Relaxed structures from a DFT study of SiMe3(NHSiMe3) adsorbed on TiN(111), with a full layer of O in the places of the next N

They can include metastable forms and reference structures, such as a clean host or a free molecule. Learned potentials proposed many of the starting structures, and made any amorphous part.

A slab (C6H19N58O38Si2Ti76), relaxed in r2SCAN+rVV10 with the first 76 atoms held:
199
Lattice="13.0203 0 0 -6.5102 11.2759 0 0 0 33" pbc="T T F"
O 1.713 0.198 5
O 6.853 0.791 5
O 11.992 1.385 5
O 4.112 1.978 5
O 9.251 2.572 5
O 1.371 3.165 5
O 6.51 3.759 5
O -1.371 4.352 5
O 3.769 4.946 5
O 8.909 5.539 5
O 1.028 6.133 5
O 6.168 6.726 5
O -1.713 7.319 5
O 3.426 7.913 5
O -4.454 8.506 5
O 0.685 9.1 5
O 5.825 9.693 5
O -2.056 10.287 5
O 3.084 10.88 5
Ti 3.426 0.396 5.95
Ti 8.566 0.989 5.95
Ti 0.685 1.583 5.95
Ti 5.825 2.176 5.95
Ti 10.964 2.769 5.95
Ti 3.084 3.363 5.95
Ti 8.223 3.957 5.95
Ti 0.343 4.55 5.95
Ti 5.482 5.143 5.95
Ti -2.398 5.737 5.95
Ti 2.741 6.33 5.95
Ti 7.881 6.924 5.95
Ti 0 7.517 5.95
Ti 5.14 8.111 5.95
Ti -2.741 8.704 5.95
Ti 2.398 9.298 5.95
Ti -5.482 9.891 5.95
Ti -0.343 10.485 5.95
Ti 4.797 11.078 5.95
N 0 0 7.17
N 5.14 0.594 7.17
N 10.279 1.187 7.17
N 2.398 1.78 7.17
N 7.538 2.374 7.17
N -0.343 2.967 7.17
N 4.797 3.561 7.17
N 9.937 4.154 7.17
N 2.056 4.748 7.17
N 7.195 5.341 7.17
N -0.685 5.935 7.17
N 4.454 6.528 7.17
N -3.426 7.122 7.17
N 1.713 7.715 7.17
N 6.853 8.309 7.17
N -1.028 8.902 7.17
N 4.112 9.495 7.17
N -3.769 10.089 7.17
N 1.371 10.682 7.17
Ti 1.713 0.198 8.389
Ti 6.853 0.791 8.389
Ti 11.992 1.385 8.389
Ti 4.112 1.978 8.389
Ti 9.251 2.572 8.389
Ti 1.371 3.165 8.389
Ti 6.51 3.759 8.389
Ti -1.371 4.352 8.389
Ti 3.769 4.946 8.389
Ti 8.909 5.539 8.389
Ti 1.028 6.133 8.389
Ti 6.168 6.726 8.389
Ti -1.713 7.319 8.389
Ti 3.426 7.913 8.389
Ti -4.454 8.506 8.389
Ti 0.685 9.1 8.389
Ti 5.825 9.693 8.389
Ti -2.056 10.287 8.389
Ti 3.084 10.88 8.389
N 3.417 0.399 9.61
N 8.549 0.986 9.598
N 0.685 1.582 9.608
N 5.824 2.176 9.607
N 10.973 2.769 9.612
N 3.079 3.354 9.612
N 8.229 3.954 9.612
N 0.343 4.539 9.609
N 5.478 5.138 9.61
N -2.399 5.734 9.608
N 2.748 6.347 9.597
N 7.879 6.928 9.612
N -0.002 7.51 9.612
N 5.141 8.111 9.606
N -2.73 8.69 9.598
N 2.407 9.3 9.611
N -5.486 9.898 9.612
N -0.348 10.491 9.613
N 4.806 11.085 9.609
Ti 5.108 0.605 10.823
Ti 10.239 1.185 10.783
Ti 7.529 2.371 10.816
Ti 4.783 3.546 10.831
Ti 9.952 4.149 10.832
Ti 2.072 4.785 10.78
Ti 7.195 5.34 10.793
Ti -0.68 5.905 10.818
Ti 4.46 6.535 10.813
Ti -3.419 7.113 10.818
Ti 1.709 7.723 10.813
Ti 6.849 8.326 10.831
Ti -1.019 8.903 10.813
Ti 4.138 9.515 10.819
Ti -3.744 10.052 10.782
Ti 1.368 10.675 10.815
Ti 0.016 0.04 10.875
Ti 2.356 1.772 10.874
Ti -0.315 2.932 10.877
N 1.746 0.153 12.014
N 11.941 1.38 12.015
N 1.39 3.211 12.015
N 3.763 4.953 12.05
N 6.844 0.79 12.06
N 4.116 1.975 12.055
N 9.249 2.56 12.055
N 6.508 3.759 12.059
N -1.372 4.354 12.057
N 8.909 5.535 12.059
N 1.037 6.132 12.051
N 6.17 6.724 12.057
N -1.71 7.312 12.059
N 3.431 7.919 12.057
N -4.442 8.508 12.053
N 0.686 9.1 12.062
N 5.826 9.688 12.053
N -2.06 10.276 12.054
N 3.077 10.887 12.052
Ti 3.394 0.393 13.213
Ti 10.991 2.737 13.216
Ti 3.046 3.352 13.199
Ti 0.363 4.519 13.213
Ti -5.469 9.922 13.207
Ti 4.82 11.107 13.2
Ti 8.607 0.998 13.33
Ti 5.795 2.167 13.34
Ti 8.234 3.957 13.293
Ti 5.484 5.134 13.296
Ti -2.373 5.71 13.339
Ti 2.734 6.294 13.327
Ti 7.877 6.921 13.291
Ti -0.004 7.511 13.294
Ti 5.151 8.14 13.327
Ti -2.765 8.73 13.335
Ti 2.411 9.294 13.3
Ti -0.338 10.49 13.297
O 5.139 0.59 14.231
O 10.285 1.185 14.243
O 7.53 2.366 14.226
O 4.796 3.561 14.225
O 9.936 4.154 14.225
O 2.052 4.748 14.228
O 7.193 5.339 14.229
O -0.682 5.934 14.228
O 4.452 6.533 14.225
O -3.419 7.118 14.226
O 1.719 7.711 14.226
O 6.852 8.301 14.219
O -1.033 8.899 14.227
O 4.113 9.495 14.228
O -3.77 10.093 14.247
O 1.374 10.686 14.228
O 0.001 -0.001 14.382
O 2.409 1.774 14.397
O -0.339 2.967 14.401
Ti 0.693 1.578 14.919
H 10.937 0.179 16.169
H 3.318 3.544 16.162
H 6.777 9.193 16.424
H -4.777 10.14 16.419
H 1.89 4.42 16.705
H 3.625 0.597 16.849
C 2.695 3.758 17.029
C -5.623 9.845 17.041
N 0.611 1.567 17.056
C 11.124 0.023 17.231
H -0.121 2.274 17.189
H 4.159 10.34 17.495
H 3.311 4.324 17.735
Si 6.404 11.266 17.705
H 10.587 0.801 17.782
C 3.374 0.884 17.874
Si 2.104 2.236 17.899
H -5.227 9.249 17.867
H 4.293 1.258 18.334
H -3.438 11.263 18.416
C 1.616 2.774 19.621
H 0.713 3.392 19.602
C 6.469 11.219 19.571
H 5.922 10.315 19.86
H 12.484 0.789 20.05
H 2.42 3.407 20.006
H -5.543 11.125 19.975
H 1.458 1.967 20.332

A slab (C6H19N58O38Si2Ti76), relaxed in r2SCAN+rVV10 with the first 76 atoms held:
199
Lattice="13.0203 0 0 -6.5102 11.2759 0 0 0 33" pbc="T T F"
O 1.713 0.198 5
O 6.853 0.791 5
O 11.992 1.385 5
O 4.112 1.978 5
O 9.251 2.572 5
O 1.371 3.165 5
O 6.51 3.759 5
O -1.371 4.352 5
O 3.769 4.946 5
O 8.909 5.539 5
O 1.028 6.133 5
O 6.168 6.726 5
O -1.713 7.319 5
O 3.426 7.913 5
O -4.454 8.506 5
O 0.685 9.1 5
O 5.825 9.693 5
O -2.056 10.287 5
O 3.084 10.88 5
Ti 3.426 0.396 5.95
Ti 8.566 0.989 5.95
Ti 0.685 1.583 5.95
Ti 5.825 2.176 5.95
Ti 10.964 2.769 5.95
Ti 3.084 3.363 5.95
Ti 8.223 3.957 5.95
Ti 0.343 4.55 5.95
Ti 5.482 5.143 5.95
Ti -2.398 5.737 5.95
Ti 2.741 6.33 5.95
Ti 7.881 6.924 5.95
Ti 0 7.517 5.95
Ti 5.14 8.111 5.95
Ti -2.741 8.704 5.95
Ti 2.398 9.298 5.95
Ti -5.482 9.891 5.95
Ti -0.343 10.485 5.95
Ti 4.797 11.078 5.95
N 0 0 7.17
N 5.14 0.594 7.17
N 10.279 1.187 7.17
N 2.398 1.78 7.17
N 7.538 2.374 7.17
N -0.343 2.967 7.17
N 4.797 3.561 7.17
N 9.937 4.154 7.17
N 2.056 4.748 7.17
N 7.195 5.341 7.17
N -0.685 5.935 7.17
N 4.454 6.528 7.17
N -3.426 7.122 7.17
N 1.713 7.715 7.17
N 6.853 8.309 7.17
N -1.028 8.902 7.17
N 4.112 9.495 7.17
N -3.769 10.089 7.17
N 1.371 10.682 7.17
Ti 1.713 0.198 8.389
Ti 6.853 0.791 8.389
Ti 11.992 1.385 8.389
Ti 4.112 1.978 8.389
Ti 9.251 2.572 8.389
Ti 1.371 3.165 8.389
Ti 6.51 3.759 8.389
Ti -1.371 4.352 8.389
Ti 3.769 4.946 8.389
Ti 8.909 5.539 8.389
Ti 1.028 6.133 8.389
Ti 6.168 6.726 8.389
Ti -1.713 7.319 8.389
Ti 3.426 7.913 8.389
Ti -4.454 8.506 8.389
Ti 0.685 9.1 8.389
Ti 5.825 9.693 8.389
Ti -2.056 10.287 8.389
Ti 3.084 10.88 8.389
N 3.417 0.4 9.61
N 8.549 0.985 9.598
N 0.686 1.582 9.608
N 5.824 2.177 9.607
N 10.973 2.769 9.611
N 3.08 3.354 9.613
N 8.229 3.954 9.611
N 0.345 4.539 9.609
N 5.478 5.138 9.611
N -2.398 5.734 9.607
N 2.748 6.347 9.598
N 7.879 6.929 9.611
N -0.001 7.51 9.611
N 5.141 8.111 9.606
N -2.729 8.69 9.597
N 2.407 9.299 9.612
N -5.486 9.899 9.612
N -0.348 10.491 9.613
N 4.806 11.084 9.61
Ti 5.109 0.606 10.822
Ti 10.238 1.184 10.784
Ti 7.53 2.37 10.816
Ti 4.782 3.546 10.833
Ti 9.952 4.148 10.83
Ti 2.074 4.784 10.782
Ti 7.196 5.34 10.792
Ti -0.677 5.904 10.817
Ti 4.46 6.536 10.815
Ti -3.42 7.114 10.815
Ti 1.709 7.722 10.815
Ti 6.848 8.326 10.829
Ti -1.018 8.901 10.813
Ti 4.138 9.515 10.822
Ti -3.744 10.053 10.78
Ti 1.368 10.674 10.815
Ti 0.015 0.041 10.875
Ti 2.356 1.773 10.876
Ti -0.316 2.932 10.875
N 1.746 0.155 12.014
N 11.941 1.378 12.015
N 1.395 3.212 12.015
N -4.442 8.508 12.05
N 6.845 0.79 12.06
N 4.116 1.976 12.058
N 9.249 2.559 12.054
N 6.508 3.759 12.059
N -1.371 4.353 12.052
N 3.763 4.951 12.053
N 8.908 5.535 12.056
N 1.038 6.132 12.052
N 6.17 6.725 12.058
N -1.709 7.312 12.057
N 3.431 7.918 12.059
N 0.686 9.099 12.063
N 5.824 9.688 12.054
N -2.06 10.276 12.053
N 3.077 10.887 12.055
Ti 3.394 0.394 13.215
Ti 10.992 2.736 13.209
Ti 3.048 3.351 13.215
Ti 0.363 4.518 13.205
Ti -5.469 9.922 13.199
Ti 4.816 11.108 13.208
Ti 8.609 0.996 13.333
Ti 5.795 2.165 13.344
Ti 8.233 3.957 13.292
Ti 5.483 5.133 13.298
Ti -2.372 5.712 13.326
Ti 2.735 6.293 13.325
Ti 7.877 6.921 13.29
Ti -0.002 7.508 13.297
Ti 5.151 8.139 13.335
Ti -2.764 8.728 13.335
Ti 2.409 9.291 13.301
Ti -0.337 10.489 13.296
O 5.14 0.588 14.228
O 7.532 2.367 14.226
O 4.8 3.561 14.225
O 9.934 4.157 14.217
O 2.056 4.742 14.237
O 7.196 5.34 14.228
O -0.684 5.93 14.23
O 4.455 6.534 14.226
O -3.418 7.119 14.224
O 1.718 7.709 14.229
O 6.855 8.304 14.221
O -1.034 8.897 14.227
O 4.112 9.494 14.231
O -3.767 10.091 14.233
O 1.373 10.685 14.229
O 10.288 1.184 14.252
O 2.396 1.774 14.406
O -0.336 2.966 14.382
O 6.504 11.267 14.389
Ti 0.678 1.572 14.922
H 7.399 9.493 16.135
H 1.116 4.586 16.207
H 10.829 2.261 16.442
H -2.059 4.002 16.411
H 4.697 10.951 16.607
H -4.162 10.287 16.712
C 11.1 3.128 17.048
C -5.149 9.929 17.013
N 0.673 1.584 17.062
H 1.671 1.758 17.226
C 0.892 4.507 17.271
H 0.396 5.437 17.56
Si -0.193 3.076 17.727
H -4.99 9.118 17.73
C 5.011 10.936 17.654
H 1.844 4.465 17.809
Si -6.187 11.224 17.835
H 10.38 3.191 17.867
H 4.771 9.943 18.043
H 10.917 0.386 18.203
C -0.283 3.029 19.592
C -5.639 11.262 19.622
H 1.886 0.381 19.725
H -0.643 4.018 19.893
H -0.996 2.299 19.975
H -5.609 10.225 19.968
H 0.681 2.871 20.078
H 0.222 0.541 20.295

A slab (C6H19N58O38Si2Ti76), relaxed in r2SCAN+rVV10 with the first 76 atoms held:
199
Lattice="13.0203 0 0 -6.5102 11.2759 0 0 0 33" pbc="T T F"
O 1.713 0.198 5
O 6.853 0.791 5
O 11.992 1.385 5
O 4.112 1.978 5
O 9.251 2.572 5
O 1.371 3.165 5
O 6.51 3.759 5
O -1.371 4.352 5
O 3.769 4.946 5
O 8.909 5.539 5
O 1.028 6.133 5
O 6.168 6.726 5
O -1.713 7.319 5
O 3.426 7.913 5
O -4.454 8.506 5
O 0.685 9.1 5
O 5.825 9.693 5
O -2.056 10.287 5
O 3.084 10.88 5
Ti 3.426 0.396 5.95
Ti 8.566 0.989 5.95
Ti 0.685 1.583 5.95
Ti 5.825 2.176 5.95
Ti 10.964 2.769 5.95
Ti 3.084 3.363 5.95
Ti 8.223 3.957 5.95
Ti 0.343 4.55 5.95
Ti 5.482 5.143 5.95
Ti -2.398 5.737 5.95
Ti 2.741 6.33 5.95
Ti 7.881 6.924 5.95
Ti 0 7.517 5.95
Ti 5.14 8.111 5.95
Ti -2.741 8.704 5.95
Ti 2.398 9.298 5.95
Ti -5.482 9.891 5.95
Ti -0.343 10.485 5.95
Ti 4.797 11.078 5.95
N 0 0 7.17
N 5.14 0.594 7.17
N 10.279 1.187 7.17
N 2.398 1.78 7.17
N 7.538 2.374 7.17
N -0.343 2.967 7.17
N 4.797 3.561 7.17
N 9.937 4.154 7.17
N 2.056 4.748 7.17
N 7.195 5.341 7.17
N -0.685 5.935 7.17
N 4.454 6.528 7.17
N -3.426 7.122 7.17
N 1.713 7.715 7.17
N 6.853 8.309 7.17
N -1.028 8.902 7.17
N 4.112 9.495 7.17
N -3.769 10.089 7.17
N 1.371 10.682 7.17
Ti 1.713 0.198 8.389
Ti 6.853 0.791 8.389
Ti 11.992 1.385 8.389
Ti 4.112 1.978 8.389
Ti 9.251 2.572 8.389
Ti 1.371 3.165 8.389
Ti 6.51 3.759 8.389
Ti -1.371 4.352 8.389
Ti 3.769 4.946 8.389
Ti 8.909 5.539 8.389
Ti 1.028 6.133 8.389
Ti 6.168 6.726 8.389
Ti -1.713 7.319 8.389
Ti 3.426 7.913 8.389
Ti -4.454 8.506 8.389
Ti 0.685 9.1 8.389
Ti 5.825 9.693 8.389
Ti -2.056 10.287 8.389
Ti 3.084 10.88 8.389
N 3.417 0.399 9.61
N 8.55 0.986 9.598
N 0.685 1.582 9.608
N 5.824 2.176 9.606
N 10.973 2.769 9.612
N 3.079 3.355 9.612
N 8.229 3.954 9.611
N 0.343 4.539 9.61
N 5.478 5.138 9.61
N -2.398 5.734 9.608
N 2.747 6.347 9.597
N 7.88 6.929 9.612
N -0.002 7.51 9.612
N 5.141 8.111 9.606
N -2.729 8.69 9.598
N 2.407 9.299 9.611
N -5.486 9.898 9.612
N -0.348 10.491 9.612
N 4.806 11.085 9.609
Ti 5.109 0.604 10.822
Ti 10.239 1.185 10.783
Ti 7.529 2.371 10.815
Ti 4.783 3.546 10.83
Ti 9.953 4.149 10.832
Ti 2.072 4.785 10.781
Ti 7.195 5.34 10.792
Ti -0.679 5.904 10.819
Ti 4.459 6.535 10.814
Ti -3.419 7.113 10.818
Ti 1.709 7.723 10.815
Ti 6.849 8.326 10.831
Ti -1.019 8.902 10.814
Ti 4.138 9.515 10.819
Ti -3.744 10.052 10.781
Ti 1.368 10.674 10.815
Ti 0.016 0.04 10.876
Ti 2.356 1.773 10.873
Ti -0.315 2.932 10.877
N 1.746 0.152 12.013
N 11.941 1.38 12.015
N 1.391 3.212 12.015
N 6.845 0.79 12.059
N 4.117 1.975 12.054
N 9.25 2.561 12.054
N 6.509 3.759 12.058
N -1.371 4.354 12.058
N 3.762 4.953 12.05
N 8.909 5.535 12.059
N 1.038 6.131 12.053
N 6.17 6.724 12.056
N -1.709 7.312 12.06
N 3.431 7.919 12.058
N -4.442 8.508 12.053
N 0.686 9.1 12.063
N 5.825 9.689 12.053
N -2.06 10.275 12.054
N 3.077 10.887 12.052
Ti 3.394 0.392 13.209
Ti 10.992 2.738 13.217
Ti 3.046 3.352 13.197
Ti 0.364 4.518 13.216
Ti -5.469 9.922 13.208
Ti 4.819 11.107 13.201
Ti 8.605 0.998 13.327
Ti 5.796 2.165 13.338
Ti 8.234 3.957 13.293
Ti 5.485 5.134 13.294
Ti -2.372 5.71 13.34
Ti 2.733 6.293 13.33
Ti 7.877 6.921 13.292
Ti -0.004 7.511 13.295
Ti 5.15 8.139 13.326
Ti -2.765 8.73 13.336
Ti 2.411 9.293 13.301
Ti -0.338 10.489 13.297
O 5.138 0.59 14.23
O 10.284 1.186 14.24
O 7.53 2.366 14.225
O 4.8 3.56 14.222
O 9.935 4.153 14.224
O 2.053 4.745 14.233
O 7.194 5.339 14.228
O -0.683 5.934 14.229
O 4.453 6.532 14.225
O -3.42 7.118 14.226
O 1.72 7.711 14.227
O 6.853 8.3 14.217
O -1.033 8.9 14.228
O 4.114 9.495 14.23
O -3.771 10.094 14.249
O 1.374 10.686 14.228
O 0 0.001 14.383
O 2.408 1.773 14.389
O -0.338 2.965 14.405
Ti 0.696 1.577 14.923
H 3.474 3.459 16.137
H 10.912 0.4 16.193
H 6.539 9.223 16.428
H -4.934 10.033 16.414
H 3.608 0.391 16.588
H 2.048 4.306 16.724
C 2.861 3.639 17.019
C 7.221 9.813 17.043
N 0.694 1.551 17.063
H 0.036 2.319 17.237
C 11.092 0.231 17.255
H 4.045 10.593 17.525
C 3.465 0.664 17.636
Si 12.876 0.039 17.719
H 3.48 4.186 17.735
H 10.63 1.055 17.806
Si 2.283 2.079 17.833
H 7.567 9.179 17.863
H 4.443 0.969 18.02
H -3.352 11.047 18.184
C 1.978 2.512 19.626
C 6.439 11.258 19.584
H 1.114 3.173 19.741
H 5.771 10.442 19.879
H 2.85 3.072 19.972
H -5.592 11.016 19.973
H -0.43 0.889 20.071
H 1.845 1.662 20.29

A slab (C6H19N58O38Si2Ti76), relaxed in r2SCAN+rVV10 with the first 76 atoms held:
199
Lattice="13.0203 0 0 -6.5102 11.2759 0 0 0 33" pbc="T T F"
O 1.713 0.198 5
O 6.853 0.791 5
O 11.992 1.385 5
O 4.112 1.978 5
O 9.251 2.572 5
O 1.371 3.165 5
O 6.51 3.759 5
O -1.371 4.352 5
O 3.769 4.946 5
O 8.909 5.539 5
O 1.028 6.133 5
O 6.168 6.726 5
O -1.713 7.319 5
O 3.426 7.913 5
O -4.454 8.506 5
O 0.685 9.1 5
O 5.825 9.693 5
O -2.056 10.287 5
O 3.084 10.88 5
Ti 3.426 0.396 5.95
Ti 8.566 0.989 5.95
Ti 0.685 1.583 5.95
Ti 5.825 2.176 5.95
Ti 10.964 2.769 5.95
Ti 3.084 3.363 5.95
Ti 8.223 3.957 5.95
Ti 0.343 4.55 5.95
Ti 5.482 5.143 5.95
Ti -2.398 5.737 5.95
Ti 2.741 6.33 5.95
Ti 7.881 6.924 5.95
Ti 0 7.517 5.95
Ti 5.14 8.111 5.95
Ti -2.741 8.704 5.95
Ti 2.398 9.298 5.95
Ti -5.482 9.891 5.95
Ti -0.343 10.485 5.95
Ti 4.797 11.078 5.95
N 0 0 7.17
N 5.14 0.594 7.17
N 10.279 1.187 7.17
N 2.398 1.78 7.17
N 7.538 2.374 7.17
N -0.343 2.967 7.17
N 4.797 3.561 7.17
N 9.937 4.154 7.17
N 2.056 4.748 7.17
N 7.195 5.341 7.17
N -0.685 5.935 7.17
N 4.454 6.528 7.17
N -3.426 7.122 7.17
N 1.713 7.715 7.17
N 6.853 8.309 7.17
N -1.028 8.902 7.17
N 4.112 9.495 7.17
N -3.769 10.089 7.17
N 1.371 10.682 7.17
Ti 1.713 0.198 8.389
Ti 6.853 0.791 8.389
Ti 11.992 1.385 8.389
Ti 4.112 1.978 8.389
Ti 9.251 2.572 8.389
Ti 1.371 3.165 8.389
Ti 6.51 3.759 8.389
Ti -1.371 4.352 8.389
Ti 3.769 4.946 8.389
Ti 8.909 5.539 8.389
Ti 1.028 6.133 8.389
Ti 6.168 6.726 8.389
Ti -1.713 7.319 8.389
Ti 3.426 7.913 8.389
Ti -4.454 8.506 8.389
Ti 0.685 9.1 8.389
Ti 5.825 9.693 8.389
Ti -2.056 10.287 8.389
Ti 3.084 10.88 8.389
N 3.417 0.399 9.61
N 8.55 0.986 9.597
N 0.685 1.582 9.608
N 5.824 2.176 9.606
N 10.973 2.77 9.612
N 3.079 3.355 9.612
N 8.229 3.955 9.612
N 0.343 4.54 9.61
N 5.479 5.138 9.61
N -2.398 5.735 9.608
N 2.747 6.347 9.597
N 7.88 6.929 9.612
N -0.002 7.509 9.612
N 5.142 8.111 9.606
N -2.729 8.689 9.598
N 2.407 9.299 9.611
N -5.486 9.898 9.612
N -0.348 10.49 9.612
N 4.806 11.085 9.609
Ti 5.109 0.604 10.822
Ti 10.239 1.186 10.781
Ti 7.529 2.372 10.812
Ti 4.783 3.547 10.829
Ti 9.953 4.149 10.832
Ti 2.071 4.786 10.782
Ti 7.196 5.341 10.793
Ti -0.678 5.903 10.822
Ti 4.459 6.535 10.815
Ti -3.419 7.113 10.819
Ti 1.709 7.723 10.814
Ti 6.849 8.326 10.831
Ti -1.021 8.902 10.815
Ti 4.138 9.515 10.819
Ti -3.744 10.052 10.781
Ti 1.369 10.673 10.813
Ti 0.017 0.039 10.875
Ti 2.356 1.773 10.872
Ti -0.314 2.932 10.879
N 1.747 0.15 12.011
N 11.941 1.38 12.014
N 1.39 3.213 12.015
N 3.763 4.953 12.05
N 3.077 10.886 12.049
N 6.844 0.79 12.057
N 4.117 1.975 12.053
N 9.25 2.562 12.052
N 6.509 3.759 12.057
N -1.371 4.354 12.059
N 8.909 5.536 12.06
N 1.037 6.131 12.055
N 6.17 6.724 12.058
N -1.71 7.312 12.062
N 3.43 7.919 12.058
N -4.443 8.508 12.055
N 0.685 9.099 12.062
N 5.826 9.689 12.053
N -2.06 10.274 12.055
Ti 3.393 0.39 13.209
Ti 10.994 2.74 13.216
Ti 3.047 3.351 13.196
Ti 0.363 4.517 13.222
Ti -5.469 9.92 13.212
Ti 4.816 11.107 13.2
Ti 8.601 0.997 13.321
Ti 5.794 2.167 13.339
Ti 8.235 3.957 13.294
Ti 5.483 5.135 13.297
Ti -2.374 5.71 13.34
Ti 2.732 6.294 13.326
Ti 7.876 6.923 13.295
Ti -0.004 7.51 13.296
Ti 5.153 8.137 13.326
Ti -2.767 8.732 13.338
Ti 2.41 9.292 13.3
Ti -0.34 10.488 13.297
O 5.14 0.592 14.228
O 10.281 1.182 14.231
O 7.53 2.365 14.224
O 4.802 3.561 14.218
O 9.935 4.151 14.225
O 2.055 4.744 14.242
O 7.193 5.338 14.228
O -0.683 5.934 14.231
O 4.453 6.532 14.225
O -3.42 7.118 14.228
O 1.719 7.712 14.228
O 6.854 8.305 14.224
O -1.033 8.9 14.229
O 4.113 9.496 14.228
O 1.373 10.686 14.226
O -3.776 10.095 14.254
O 0 0.007 14.376
O 2.397 1.772 14.367
O -0.343 2.969 14.419
Ti 0.696 1.576 14.925
H 2.876 3.898 16.105
H 10.837 1.386 16.231
H 5.477 9.789 16.245
H 3.818 2.513 16.655
H 7.093 9.581 16.899
H 1.701 0.58 16.97
N 0.95 1.278 17.036
C 3.151 3.314 16.982
H -0.085 4.21 17.098
C 6.082 9.919 17.143
C 11.01 1.326 17.307
H 3.727 3.972 17.638
H 10.145 0.8 17.723
H 11.003 2.34 17.711
Si 12.534 0.389 17.776
Si 1.692 2.7 17.936
H 5.691 9.242 17.907
C 0.356 3.982 18.072
H 0.793 4.91 18.45
H -0.446 3.694 18.754
H 2.885 1.193 19.516
C 12.646 0.352 19.639
C 2.335 2.135 19.596
H 3.05 2.888 19.938
H 5.295 11.014 19.975
H -5.972 11.164 20.015
H -0.486 1.333 20.101
H 1.579 2.019 20.368
